Relaxed structures from a DFT study of interstitial H near the interface of SiO2 on Si0.75Ge0.25(001) strained to Si

They can include metastable forms and reference structures, such as a clean host or a free molecule. Learned potentials proposed many of the starting structures, and made any amorphous part.

A periodic cell (Ge20H7O69Si113, net moment 1 μB), relaxed in r2SCAN:
209
Lattice="10.8886 0 0 0 10.8886 0 0.5327 0.1803 30.2467" pbc="T T T"
O 2.775 8.249 0.015
O 8.322 2.727 0.24
Si 1.64 7.164 0.548
Si 4.379 4.156 0.639
Si 3.897 9.334 0.583
Si 1.246 1.325 0.677
Si 9.067 9.123 0.718
Si 7.237 1.592 0.752
Si 9.426 3.807 0.83
Si 7.386 7.391 0.758
Si 2.84 0.114 1.895
Si 2.809 5.488 1.859
Si 10.911 8.22 1.897
Si 5.671 2.795 2.043
Si 8.301 5.546 1.96
Si 5.517 8.213 1.957
Si 8.263 10.868 2.091
Si 10.925 2.64 2.172
H 2.574 8.351 2.424
Si 1.635 9.411 3.167
Si 4.218 1.417 3.31
Si 1.509 4.094 3.304
Si 4.209 6.778 3.316
Si 7.024 4.134 3.392
Si 9.696 6.82 3.358
Si 6.835 9.552 3.4
Si 9.646 1.249 3.495
Si 2.881 2.771 4.698
Ge 0.147 5.429 4.749
Si 8.295 8.192 4.701
Si 8.342 2.732 4.777
Ge 5.566 5.425 4.754
Si 2.916 8.152 4.773
Ge 0.175 10.773 4.8
Ge 5.502 10.915 4.787
Ge 1.534 1.378 6.125
Ge 6.963 6.835 6.147
Ge 6.94 1.405 6.169
Si 4.205 4.07 6.155
Si 9.679 4.061 6.167
Ge 1.527 6.821 6.172
Si 4.185 9.52 6.195
Si 9.63 9.474 6.171
Si 0.14 2.716 7.545
Si 8.321 5.427 7.524
Si 5.575 8.188 7.548
Si 10.998 8.154 7.549
Si 8.311 10.886 7.538
Si 5.559 2.753 7.553
Si 2.886 5.43 7.555
Si 2.855 10.89 7.553
Si 4.203 1.384 8.887
Si 9.651 1.368 8.912
Si 1.53 4.05 8.897
Si 6.962 4.082 8.899
Si 4.218 6.827 8.915
Si 9.66 6.783 8.896
Si 1.486 9.516 8.892
Si 6.947 9.53 8.903
Si 8.311 8.155 10.238
Si 2.898 2.735 10.288
Si 8.312 2.744 10.293
Ge 5.587 5.436 10.298
Ge 11.02 5.393 10.275
Si 2.861 8.198 10.279
Ge 5.543 10.903 10.274
Ge 11.005 10.86 10.302
Ge 1.544 1.367 11.69
Ge 6.904 1.413 11.707
Si 4.232 4.069 11.705
Si 9.668 4.059 11.709
Ge 1.527 6.787 11.678
Ge 6.986 6.828 11.709
Si 9.61 9.471 11.656
Si 4.179 9.563 11.688
Si 10.95 8.099 13.015
Si 5.565 8.233 13.008
Si 8.235 10.821 12.994
Si 11.05 2.715 13.057
Si 2.923 5.432 13.079
Si 8.347 5.427 13.105
Si 2.871 10.899 13.142
Si 5.551 2.78 13.169
Si 9.616 1.286 14.259
Si 1.431 9.426 14.322
Si 1.565 4.056 14.417
Si 4.277 6.885 14.384
Si 6.89 9.526 14.436
Si 6.989 4.133 14.513
Si 9.658 6.797 14.508
Si 4.196 1.419 14.566
Si 10.908 10.749 15.591
Si 8.386 2.649 15.711
Si 2.814 8.157 15.712
Ge 11.101 5.41 15.829
Si 8.282 8.218 15.812
Ge 5.78 5.739 15.852
Ge 5.591 10.918 15.911
Si 3.037 2.972 15.951
O 1.085 0.891 16.296
Si 10.088 3.615 16.993
Si 4.218 4.601 17.091
Si 1.824 6.574 17.135
Si 3.964 9.617 17.097
Si 9.43 9.755 17.104
Si 7.31 1.161 17.161
Si 0.823 2.002 17.448
O 2.331 2.62 17.452
Ge 6.946 7.183 17.509
O 3.037 5.604 17.66
O 8.38 10.903 17.659
H 3.035 10.543 17.802
O 5.027 3.977 18.359
H 9.658 3.981 18.355
O 10.006 8.969 18.425
O 6.815 2.011 18.463
O 1.116 7.215 18.453
Si 5.344 8.573 18.614
O 0.33 1.197 18.763
Si 6.33 3.41 19.119
O 7.557 4.479 19.157
O 9.6 6.421 19.199
Si 10.642 7.676 19.182
Si 8.018 6.033 19.388
O 5.94 9.865 19.458
O 4.751 7.544 19.757
Si 10.928 1.243 20.35
O 5.856 3.119 20.62
O 9.336 1.187 20.703
O 11.045 8.147 20.675
O 0.674 2.62 20.877
O 4.647 0.804 21.018
O 7.75 6.342 20.973
Si 5.641 10.423 20.957
O 0.707 10.79 20.983
O 3.261 2.993 21.227
Si 4.558 7.682 21.366
Si 4.714 2.36 21.468
O 1.586 4.986 21.624
Si 10.936 9.452 21.625
O 7.04 10.911 21.572
O 3.032 7.287 21.721
Si 8.598 0.273 21.834
Si 1.782 3.366 21.779
O 4.936 9.209 21.778
O 9.355 9.731 21.871
O 5.511 6.675 22.183
Si 7.009 6.122 22.405
Si 2.327 6.089 22.549
O 6.989 4.563 22.864
O 5.199 2.546 23.004
O 0.786 9.176 23.026
O 8.745 1.007 23.259
O 1.52 2.835 23.28
O 3.473 5.258 23.337
O 7.678 6.985 23.601
O 1.343 6.703 23.666
Si 6.202 3.518 23.833
H 1.974 3.243 24.025
Si 0.653 8.066 24.19
O 10.004 7.738 24.462
Si 8.088 1.223 24.712
O 7.203 2.578 24.68
O 5.342 4.388 24.895
Si 3.917 5.136 24.877
Si 8.567 7.23 24.931
O 7.185 10.807 25.098
O 2.747 4.215 25.532
O 4.035 6.595 25.548
O 1.32 8.612 25.538
O 9.311 1.437 25.747
O 8.7 5.825 25.741
O 7.957 8.386 25.898
O 5.438 8.85 25.939
Si 6.883 9.581 26.127
H 2.779 10.614 26.064
O 0.75 2.693 26.359
Si 4.537 7.685 26.64
Si 2.119 9.45 26.666
Si 2.021 3.574 26.826
Si 10.149 2.247 26.858
O 9.352 3.623 27.201
Si 8.954 5.2 27.215
O 3.244 8.429 27.27
O 3.1 2.631 27.567
O 6.941 10.243 27.61
O 5.263 4.176 27.657
O 5.397 6.856 27.747
O 1.598 4.788 27.791
O 1.083 9.973 27.799
O 10.162 6.048 27.914
O 5.35 1.477 28.002
O 10.347 1.214 28.098
O 7.588 5.363 28.057
Si 4.54 2.849 28.264
Si 6.006 5.467 28.325
Si 6.162 0.256 28.707
Si 0.567 5.551 28.767
Si 10.998 10.787 28.803
O 9.87 9.773 29.391
O 1.392 6.747 29.466
O 5.148 10.171 29.504
H 7.638 7.321 29.573
O 7.23 0.959 29.691
O 4.367 3.17 29.848
O 10.904 4.49 29.847
H 2.257 2.437 29.899
O 5.748 5.396 29.931
O 0.913 0.359 30.126

A periodic cell (Ge20H7O69Si113, net moment 1 μB), relaxed in r2SCAN:
209
Lattice="10.8886 0 0 0 10.8886 0 0.5327 0.1803 30.2467" pbc="T T T"
O 8.315 2.731 0.248
O 2.798 8.222 0.155
Si 1.239 1.355 0.619
Si 4.375 4.125 0.63
Si 1.641 7.124 0.587
Si 3.922 9.339 0.628
Si 7.387 7.388 0.738
Si 9.066 9.11 0.676
Si 7.236 1.586 0.758
Si 9.422 3.81 0.835
Si 2.819 0.155 1.859
Si 2.798 5.434 1.85
Si 10.902 8.233 1.878
Si 5.67 2.788 2.047
Si 8.302 5.556 1.958
Si 5.549 8.22 1.962
Si 8.278 10.856 2.074
Si 10.922 2.632 2.162
Si 1.201 9.844 3.054
Si 4.204 1.418 3.316
Si 1.496 4.078 3.312
Si 4.254 6.719 3.266
Si 7.014 4.149 3.393
Si 9.694 6.837 3.362
Si 6.851 9.559 3.405
Si 9.594 1.298 3.499
H 2.193 8.854 3.911
Si 2.877 2.771 4.707
Ge 0.14 5.426 4.739
Si 8.294 8.194 4.709
Ge 5.505 0.03 4.778
Si 8.311 2.768 4.766
Ge 5.566 5.417 4.757
Ge 0.088 10.866 4.839
Si 3.127 7.942 4.895
Ge 1.538 1.39 6.144
Ge 6.94 1.41 6.168
Si 4.198 4.071 6.165
Si 9.675 4.062 6.168
Ge 1.531 6.776 6.185
Ge 6.96 6.836 6.152
Si 4.237 9.507 6.208
Si 9.62 9.47 6.183
Si 8.323 5.425 7.522
Si 11.016 8.156 7.536
Si 2.856 10.866 7.537
Si 8.306 10.882 7.541
Si 0.143 2.723 7.551
Si 5.56 2.748 7.552
Si 2.879 5.412 7.58
Si 5.597 8.189 7.573
Si 4.202 1.369 8.878
Si 9.652 1.367 8.911
Si 1.528 4.037 8.922
Si 6.963 4.079 8.9
Si 4.22 6.824 8.92
Si 9.671 6.783 8.887
Si 1.492 9.509 8.895
Si 6.964 9.529 8.926
Si 8.332 8.153 10.244
Si 2.9 2.714 10.291
Si 8.314 2.741 10.292
Ge 5.589 5.431 10.298
Ge 11.021 5.393 10.279
Si 2.865 8.194 10.284
Ge 5.545 10.899 10.277
Ge 11.008 10.858 10.298
Ge 1.547 1.355 11.697
Ge 6.907 1.412 11.708
Si 4.235 4.059 11.702
Si 9.668 4.056 11.711
Ge 1.529 6.784 11.681
Ge 6.993 6.824 11.706
Si 9.622 9.468 11.663
Si 4.181 9.56 11.691
Si 10.957 8.096 13.021
Si 5.571 8.228 13.006
Si 8.238 10.818 12.993
Si 11.053 2.712 13.057
Si 2.926 5.424 13.076
Si 8.349 5.423 13.107
Si 2.874 10.892 13.149
Si 5.553 2.777 13.17
Si 9.618 1.283 14.259
Si 1.436 9.42 14.33
Si 1.568 4.052 14.417
Si 4.282 6.879 14.381
Si 6.894 9.523 14.436
Si 6.99 4.129 14.515
Si 9.661 6.794 14.508
Si 4.199 1.415 14.568
Si 10.91 10.746 15.592
Si 8.388 2.646 15.712
Si 2.82 8.149 15.713
Ge 11.105 5.407 15.828
Si 8.286 8.215 15.811
Ge 5.782 5.735 15.853
Ge 5.594 10.915 15.912
Si 3.039 2.968 15.953
O 1.086 0.89 16.295
Si 10.09 3.614 16.991
Si 4.219 4.597 17.092
Si 1.827 6.569 17.137
Si 3.967 9.613 17.096
Si 9.432 9.753 17.104
Si 7.312 1.157 17.163
Si 0.822 2.001 17.446
O 2.331 2.617 17.454
Ge 6.948 7.181 17.507
O 3.038 5.598 17.665
O 8.381 10.9 17.661
H 3.036 10.537 17.801
O 5.03 3.973 18.359
H 9.661 3.981 18.353
O 10.008 8.966 18.426
O 6.818 2.008 18.466
O 1.117 7.211 18.455
Si 5.348 8.57 18.612
O 11.21 1.195 18.759
Si 6.334 3.407 19.119
O 7.56 4.477 19.157
O 9.6 6.419 19.202
Si 10.643 7.674 19.182
Si 8.018 6.032 19.386
O 5.94 9.865 19.456
O 4.758 7.542 19.758
Si 10.923 1.244 20.346
O 5.859 3.121 20.621
O 9.333 1.19 20.707
O 11.045 8.146 20.676
O 0.672 2.621 20.87
O 4.645 0.808 21.011
O 7.744 6.342 20.971
Si 5.637 10.426 20.951
O 0.704 10.791 20.978
O 3.259 2.996 21.218
Si 4.557 7.687 21.364
Si 4.712 2.363 21.463
O 1.585 4.988 21.607
Si 10.934 9.454 21.621
O 7.036 10.911 21.57
O 3.03 7.292 21.713
Si 8.592 0.273 21.834
Si 1.78 3.369 21.768
O 4.928 9.216 21.774
O 9.352 9.732 21.869
O 5.511 6.687 22.191
Si 7.008 6.128 22.405
Si 2.32 6.092 22.534
O 6.982 4.57 22.867
O 5.19 2.552 23.001
O 0.784 9.183 23.023
O 8.73 1.001 23.262
O 1.519 2.844 23.271
O 3.465 5.267 23.329
O 1.325 6.701 23.645
O 7.689 6.99 23.597
Si 6.19 3.524 23.831
H 1.967 3.257 24.017
Si 0.655 8.068 24.182
O 10.007 7.757 24.478
Si 8.077 1.229 24.714
O 7.19 2.582 24.679
O 5.328 4.393 24.893
Si 3.907 5.149 24.869
Si 8.568 7.239 24.931
O 7.177 10.817 25.123
O 2.73 4.241 25.527
O 4.028 6.607 25.542
O 1.35 8.601 25.521
O 9.307 1.456 25.737
O 8.703 5.835 25.742
O 7.949 8.39 25.899
O 5.431 8.851 25.95
Si 6.876 9.581 26.139
H 2.801 10.606 26.062
O 0.743 2.716 26.356
Si 4.531 7.683 26.646
Si 2.128 9.447 26.657
Si 10.144 2.263 26.85
Si 2.018 3.591 26.823
O 9.346 3.635 27.203
Si 8.955 5.212 27.216
O 3.242 8.427 27.29
O 3.103 2.637 27.54
O 6.927 10.222 27.632
O 5.282 4.157 27.653
O 5.384 6.842 27.749
O 1.609 4.796 27.807
O 1.073 9.976 27.768
O 10.169 6.058 27.913
O 5.333 1.454 27.989
O 10.342 1.225 28.082
O 7.59 5.377 28.059
Si 4.539 2.836 28.25
Si 6.005 5.457 28.325
Si 6.151 0.251 28.716
Si 0.566 5.557 28.775
Si 10.993 10.793 28.775
O 9.859 9.783 29.356
O 1.385 6.753 29.491
O 5.133 10.179 29.535
H 7.612 7.315 29.56
O 7.215 0.969 29.689
H 2.172 2.483 29.82
O 4.359 3.145 29.835
O 10.893 4.496 29.847
O 5.74 5.375 29.93
O 0.922 0.36 30.09

A periodic cell (Ge20H7O69Si113, charge +1), relaxed in r2SCAN:
209
Lattice="10.8886 0 0 0 10.8886 0 0.5327 0.1803 30.2467" pbc="T T T"
O 2.856 8.157 0.009
O 8.352 2.689 0.24
Si 1.704 7.086 0.525
Si 4.435 4.064 0.591
Si 3.964 9.266 0.552
Si 1.333 1.233 0.734
Si 7.272 1.542 0.732
Si 7.564 7.35 0.705
Si 9.228 9.092 0.729
Si 9.481 3.747 0.814
Si 2.804 5.34 1.765
Si 5.68 8.188 1.826
Si 5.705 2.746 2.043
Si 8.368 5.503 1.963
Si 0.177 8.197 1.98
Si 2.848 10.838 2.002
Si 8.319 10.828 2.075
Si 0.077 2.581 2.175
H 3.142 8.03 2.413
Si 4.053 6.936 3.042
Si 4.219 1.387 3.305
Si 1.503 4.07 3.303
Si 6.966 4.193 3.357
Si 9.727 6.814 3.362
Si 6.858 9.536 3.371
Si 1.461 9.557 3.412
Si 9.578 1.312 3.499
Si 2.876 2.756 4.694
Ge 5.5 5.505 4.735
Si 8.304 8.191 4.695
Si 8.267 2.792 4.793
Ge 0.15 5.417 4.759
Si 2.819 8.198 4.809
Ge 5.508 10.893 4.77
Ge 10.972 10.858 4.861
Ge 1.51 1.413 6.146
Si 4.17 4.101 6.134
Ge 6.932 6.862 6.133
Ge 6.912 1.403 6.165
Si 9.655 4.076 6.169
Ge 1.503 6.81 6.197
Si 4.172 9.524 6.185
Si 9.59 9.487 6.192
Si 5.543 2.77 7.545
Si 8.293 5.432 7.53
Si 11.006 2.738 7.568
Si 2.858 5.429 7.581
Si 5.553 8.207 7.563
Si 10.973 8.171 7.564
Si 2.828 10.898 7.555
Si 8.276 10.891 7.561
Si 4.166 1.413 8.879
Si 9.626 1.38 8.917
Si 1.492 4.069 8.922
Si 6.935 4.092 8.902
Si 4.197 6.836 8.92
Si 9.619 6.808 8.9
Si 1.465 9.528 8.899
Si 6.908 9.553 8.924
Si 2.862 2.748 10.305
Si 8.287 2.753 10.308
Ge 5.563 5.447 10.31
Ge 10.983 5.416 10.29
Si 2.837 8.208 10.291
Si 8.277 8.177 10.256
Ge 5.507 10.933 10.286
Ge 10.981 10.873 10.316
Ge 1.518 1.376 11.703
Ge 6.875 1.43 11.719
Si 4.206 4.079 11.713
Si 9.639 4.073 11.72
Ge 1.497 6.803 11.688
Ge 6.961 6.838 11.721
Si 9.585 9.485 11.668
Si 4.148 9.58 11.695
Si 10.925 8.112 13.03
Si 5.539 8.247 13.017
Si 8.207 10.834 13.006
Si 11.023 2.726 13.072
Si 2.895 5.442 13.088
Si 8.321 5.438 13.121
Si 5.524 2.794 13.185
Si 2.844 10.909 13.159
Si 9.587 1.299 14.27
Si 1.406 9.437 14.336
Si 1.541 4.065 14.426
Si 4.251 6.897 14.39
Si 6.865 9.536 14.447
Si 6.963 4.143 14.528
Si 9.635 6.807 14.518
Si 4.171 1.426 14.577
Si 10.883 10.761 15.604
Si 8.361 2.66 15.728
Si 2.793 8.168 15.722
Ge 11.077 5.417 15.839
Si 8.261 8.228 15.821
Ge 5.756 5.753 15.86
Ge 5.565 10.925 15.924
Si 3.014 2.98 15.964
O 1.062 0.911 16.29
Si 10.067 3.623 17.007
Si 4.196 4.61 17.101
Si 1.803 6.583 17.141
Si 3.943 9.622 17.114
Si 9.409 9.764 17.119
Si 7.285 1.167 17.174
Si 0.801 2.007 17.459
O 2.308 2.628 17.46
Ge 6.929 7.187 17.513
O 3.015 5.612 17.663
O 8.355 10.91 17.665
H 3.01 10.55 17.812
O 5.007 3.984 18.361
H 9.64 3.991 18.368
O 9.983 8.973 18.435
O 6.785 2.014 18.471
O 1.096 7.229 18.451
Si 5.33 8.572 18.626
O 11.192 1.19 18.761
Si 6.306 3.415 19.128
O 7.536 4.481 19.15
O 9.582 6.42 19.185
Si 10.621 7.678 19.187
Si 8.003 6.031 19.388
O 5.931 9.862 19.464
O 4.745 7.534 19.76
Si 10.913 1.231 20.354
O 5.832 3.127 20.627
O 9.323 1.172 20.711
O 11.028 8.134 20.68
O 0.663 2.607 20.875
O 4.646 0.797 21.023
O 7.74 6.34 20.97
Si 5.634 10.413 20.968
O 0.698 10.776 20.975
O 3.247 2.971 21.25
Si 4.551 7.669 21.371
Si 4.706 2.35 21.481
O 1.578 4.971 21.617
Si 10.932 9.442 21.629
O 7.034 10.891 21.587
O 3.026 7.27 21.719
Si 8.591 0.258 21.847
Si 1.765 3.351 21.785
O 4.925 9.197 21.782
O 9.353 9.719 21.885
O 5.507 6.662 22.187
Si 7.006 6.112 22.405
Si 2.321 6.07 22.544
O 6.998 4.551 22.859
O 5.209 2.531 23.012
O 0.795 9.164 23.021
O 8.74 0.989 23.271
O 1.487 2.832 23.287
O 3.467 5.24 23.334
O 7.681 6.977 23.597
O 1.337 6.682 23.661
Si 6.213 3.507 23.832
H 1.954 3.229 24.029
Si 0.658 8.05 24.18
O 10.008 7.734 24.46
Si 8.095 1.215 24.726
O 7.212 2.571 24.691
O 5.353 4.385 24.887
Si 3.924 5.124 24.868
Si 8.574 7.215 24.922
O 7.198 10.802 25.14
O 2.764 4.201 25.54
O 4.038 6.581 25.545
O 1.334 8.59 25.527
O 8.713 5.804 25.725
O 9.327 1.429 25.752
O 7.966 8.361 25.904
O 5.448 8.831 25.924
H 2.82 10.592 26.002
Si 6.893 9.553 26.134
O 0.757 2.704 26.38
Si 4.544 7.673 26.628
Si 2.15 9.446 26.625
Si 2.038 3.575 26.835
Si 10.158 2.243 26.862
O 9.349 3.609 27.212
Si 8.957 5.185 27.198
O 3.259 8.427 27.263
O 3.105 2.617 27.582
O 5.263 4.175 27.621
O 6.932 10.169 27.644
O 1.636 4.8 27.805
O 5.397 6.853 27.752
O 1.124 10 27.754
O 5.404 1.461 27.881
O 10.166 6.03 27.904
O 7.592 5.359 28.041
O 10.36 1.213 28.109
Si 4.583 2.815 28.198
Si 6.009 5.457 28.301
Si 6.151 0.252 28.672
Si 0.571 5.548 28.755
Si 11.056 10.794 28.776
O 9.965 9.76 29.406
O 1.34 6.774 29.481
H 7.816 7.287 29.52
O 5.059 10.264 29.494
O 7.207 0.954 29.676
O 4.493 3.058 29.802
O 10.93 4.472 29.836
O 5.762 5.358 29.914
O 0.997 0.36 30.087
H 2.452 2.385 30.056

A periodic cell (Ge20H7O69Si113, net moment 1 μB), relaxed in r2SCAN:
209
Lattice="10.8886 0 0 0 10.8886 0 0.5327 0.1803 30.2467" pbc="T T T"
O 8.323 2.707 0.25
O 2.814 8.192 0.154
Si 4.404 4.086 0.62
Si 1.655 7.096 0.587
Si 3.934 9.316 0.633
Si 1.283 1.309 0.685
Si 7.455 7.377 0.735
Si 9.136 9.103 0.728
Si 7.245 1.562 0.761
Si 9.436 3.782 0.834
Si 2.802 5.38 1.813
Si 0.082 8.202 1.946
Si 5.585 8.177 1.932
Si 2.812 0.059 1.95
Si 8.319 5.53 1.958
Si 5.68 2.76 2.059
Si 8.281 10.84 2.091
Si 0.04 2.608 2.171
Si 4.221 6.702 3.214
Si 4.212 1.393 3.331
Si 1.501 4.063 3.311
Si 1.418 9.589 3.302
Si 7.004 4.151 3.389
Si 9.699 6.81 3.367
Si 6.844 9.536 3.409
Si 9.603 1.28 3.511
H 3.976 9.176 3.646
Si 2.984 8.288 4.522
Si 2.879 2.761 4.708
Ge 0.168 5.437 4.743
Ge 5.54 5.431 4.744
Si 8.302 8.189 4.708
Ge 5.521 0.028 4.809
Si 8.328 2.775 4.772
Ge 0.108 10.831 4.839
Ge 1.521 1.397 6.146
Ge 6.943 6.845 6.14
Ge 1.569 6.869 6.116
Ge 6.95 1.431 6.173
Si 4.194 4.076 6.159
Si 9.683 4.082 6.171
Si 4.173 9.526 6.199
Si 9.607 9.483 6.192
Si 8.311 5.441 7.514
Si 2.885 5.464 7.533
Si 5.558 8.195 7.548
Si 11.019 8.172 7.525
Si 8.3 10.9 7.547
Si 0.136 2.737 7.552
Si 5.559 2.765 7.551
Si 2.841 10.893 7.556
Si 4.194 1.397 8.88
Si 9.648 1.382 8.917
Si 1.521 4.085 8.886
Si 6.959 4.095 8.899
Si 4.214 6.836 8.92
Si 9.663 6.801 8.874
Si 1.479 9.526 8.9
Si 6.928 9.549 8.901
Si 8.31 8.174 10.22
Si 2.89 2.758 10.272
Si 8.306 2.755 10.292
Ge 5.584 5.446 10.297
Ge 11.01 5.413 10.269
Si 2.856 8.208 10.28
Ge 5.529 10.918 10.275
Ge 10.999 10.874 10.304
Ge 1.542 1.385 11.681
Ge 6.897 1.425 11.705
Si 4.226 4.079 11.701
Si 9.663 4.073 11.705
Ge 1.518 6.799 11.677
Ge 6.988 6.843 11.697
Si 9.602 9.483 11.652
Si 4.17 9.575 11.688
Si 10.942 8.111 13.011
Si 5.564 8.244 13
Si 8.227 10.832 12.991
Si 11.045 2.728 13.051
Si 2.916 5.441 13.073
Si 8.342 5.44 13.098
Si 2.864 10.915 13.137
Si 5.542 2.79 13.166
Si 9.611 1.297 14.254
Si 1.424 9.44 14.317
Si 1.56 4.065 14.413
Si 4.274 6.895 14.375
Si 6.884 9.535 14.434
Si 6.983 4.143 14.506
Si 9.652 6.808 14.504
Si 4.189 1.427 14.566
Si 10.9 10.759 15.589
Si 8.379 2.659 15.706
Si 2.81 8.168 15.702
Ge 11.095 5.418 15.822
Ge 5.774 5.746 15.846
Si 8.276 8.226 15.809
Ge 5.583 10.924 15.91
Si 3.028 2.98 15.951
O 1.077 0.898 16.298
Si 10.081 3.624 16.988
Si 4.212 4.61 17.086
Si 1.819 6.583 17.125
Si 3.959 9.62 17.098
Si 9.423 9.764 17.101
Si 7.303 1.169 17.156
Si 0.813 2.01 17.448
O 2.321 2.63 17.452
Ge 6.942 7.186 17.503
O 3.033 5.616 17.653
O 8.373 10.913 17.655
H 3.029 10.545 17.804
H 9.652 3.991 18.349
O 5.02 3.988 18.356
O 1.11 7.227 18.441
O 9.998 8.977 18.424
O 6.804 2.018 18.458
Si 5.342 8.571 18.612
O 11.203 1.208 18.763
Si 6.322 3.416 19.114
O 7.551 4.483 19.151
O 9.595 6.426 19.191
Si 10.637 7.682 19.174
Si 8.014 6.036 19.382
O 5.94 9.863 19.456
O 4.757 7.54 19.758
Si 10.921 1.245 20.351
O 5.848 3.126 20.616
O 9.331 1.188 20.717
O 11.045 8.145 20.668
O 0.67 2.618 20.882
O 4.648 0.803 21.012
O 7.75 6.338 20.97
Si 5.64 10.421 20.954
O 0.703 10.788 20.975
O 3.257 2.985 21.236
Si 4.563 7.679 21.367
Si 4.714 2.357 21.466
O 1.588 4.983 21.618
Si 10.936 9.45 21.618
O 7.038 10.906 21.575
O 3.037 7.282 21.72
Si 8.594 0.265 21.841
Si 1.779 3.363 21.782
O 4.933 9.209 21.777
O 9.354 9.724 21.867
O 5.519 6.677 22.19
Si 7.016 6.119 22.405
Si 2.328 6.085 22.544
O 6.992 4.56 22.867
O 5.207 2.538 23.001
O 0.788 9.175 23.018
O 8.737 0.98 23.275
O 1.511 2.841 23.285
O 3.47 5.254 23.336
O 7.699 6.979 23.597
O 1.336 6.697 23.655
Si 6.206 3.511 23.832
H 1.962 3.249 24.032
Si 0.662 8.066 24.184
O 10.015 7.751 24.481
Si 8.088 1.214 24.728
O 7.204 2.57 24.683
O 5.34 4.379 24.892
Si 3.917 5.131 24.875
Si 8.579 7.224 24.932
O 7.187 10.805 25.146
O 2.745 4.22 25.538
O 4.038 6.589 25.549
O 1.357 8.608 25.519
O 9.32 1.437 25.75
O 8.719 5.815 25.736
O 7.956 8.368 25.905
O 5.438 8.834 25.951
H 2.825 10.597 26.07
Si 6.885 9.56 26.151
O 0.757 2.7 26.374
Si 4.539 7.667 26.65
Si 2.143 9.441 26.66
Si 2.034 3.574 26.837
Si 10.156 2.245 26.864
O 9.354 3.617 27.207
Si 8.966 5.195 27.212
O 3.248 8.41 27.29
O 3.117 2.618 27.557
O 5.29 4.147 27.641
O 6.933 10.181 27.653
O 1.628 4.784 27.82
O 5.393 6.83 27.756
O 1.091 9.972 27.773
O 5.367 1.434 27.945
O 10.182 6.038 27.906
O 10.355 1.209 28.1
O 7.6 5.365 28.051
Si 4.571 2.81 28.232
Si 6.017 5.442 28.321
Si 6.153 0.234 28.715
Si 0.574 5.542 28.778
Si 11.025 10.786 28.793
O 9.911 9.77 29.402
O 1.374 6.75 29.496
H 7.717 7.311 29.547
O 5.106 10.197 29.538
O 7.213 0.953 29.694
O 4.433 3.089 29.824
O 10.902 4.476 29.846
H 2.299 2.457 29.942
O 5.759 5.351 29.927
O 0.969 0.358 30.096
